Relaxed structures from a DFT study of gaseous MoMeF2; name: difluoro(methyl)molybdenum

They can include metastable forms and fragments. An ion may have rearranged or come apart. Learned potentials proposed many of the starting structures.

The neutral form of MoMeF2 (1 C, 2 F, 3 H and 1 Mo atoms, quartet), relaxed in ωB97X-D3(BJ):
7
pbc="F F F"
Mo 0.075 0.913 0.653
C -0.053 -0.767 -0.589
H -0.844 -0.591 -1.329
H 0.891 -0.884 -1.134
H -0.271 -1.692 -0.047
F 1.74 1.241 1.433
F -1.538 1.78 1.013

The cation of MoMeF2 (1 C, 2 F, 3 H and 1 Mo atoms, charge +1, triplet), relaxed in ωB97X-D3(BJ):
7
pbc="F F F"
Mo 0.096 0.964 0.598
C -0.049 -0.739 -0.497
H -1.026 -0.689 -0.998
H 0.751 -0.767 -1.246
H -0.011 -1.617 0.158
F 1.682 0.995 1.405
F -1.444 1.854 0.579

The anion of MoMeF2 (1 C, 2 F, 3 H and 1 Mo atoms, charge -1, quintet), relaxed in ωB97X-D3(BJ):
7
pbc="F F F"
Mo 0.416 0.933 0.76
C -0.24 -0.683 -0.528
H -1.277 -0.52 -0.847
H 0.387 -0.762 -1.43
H -0.187 -1.657 -0.018
F 2.297 0.855 1.506
F -1.397 1.834 0.557
